Relaxed crystal structures

Ba2BiMnO6 (Fm-3m), relaxed in r2SCAN+U:
{"group": "Fm-3m", "cell": {"a": 8.247}, "sites": [["Ba", "8c", 0.25, 0.25, 0.25], ["Bi", "4a", 0, 0, 0], ["Mn", "4b", 0.5, 0.5, 0.5], ["O", "24e", 0.2607, 0, 0]]}

Ba2MnRhO6 (C2/m), relaxed in r2SCAN+U:
{"group": "C2/m", "cell": {"a": 9.994, "b": 5.683, "c": 5.042, "beta": 95.37}, "sites": [["Ba", "4i", 0.3331, 0, 0.7454], ["Rh", "2a", 0, 0, 0], ["Mn", "2c", 0, 0, 0.5], ["O", "4i", 0.1513, 0, 0.301], ["O", "8j", 0.0745, 0.2274, 0.7555]]}

LiLa2MnO6 (R-3), relaxed in r2SCAN+U:
{"group": "R-3", "cell": {"a": 5.523, "c": 12.972}, "sites": [["La", "6c", 0, 0, 0.2507], ["Mn", "3a", 0, 0, 0], ["Li", "3b", 0, 0, 0.5], ["O", "18f", 0.5666, 0.0153, 0.252]]}

Ba2CoMnO6 (Cmc21), relaxed in r2SCAN+U:
{"group": "Cmc2_1", "cell": {"a": 5.609, "b": 9.799, "c": 9.19}, "sites": [["Ba", "4a", 0, 0.0006, 0], ["Ba", "4a", 0, 0.3371, 0.2561], ["Co", "4a", 0, 0.3299, 0.8941], ["Mn", "4a", 0, 0.3312, 0.6196], ["O", "4a", 0, 0.185, 0.7584], ["O", "4a", 0, 0.4957, 0.5115], ["O", "8b", 0.2163, 0.402, 0.7606], ["O", "8b", 0.248, 0.2527, 0.0076]]}
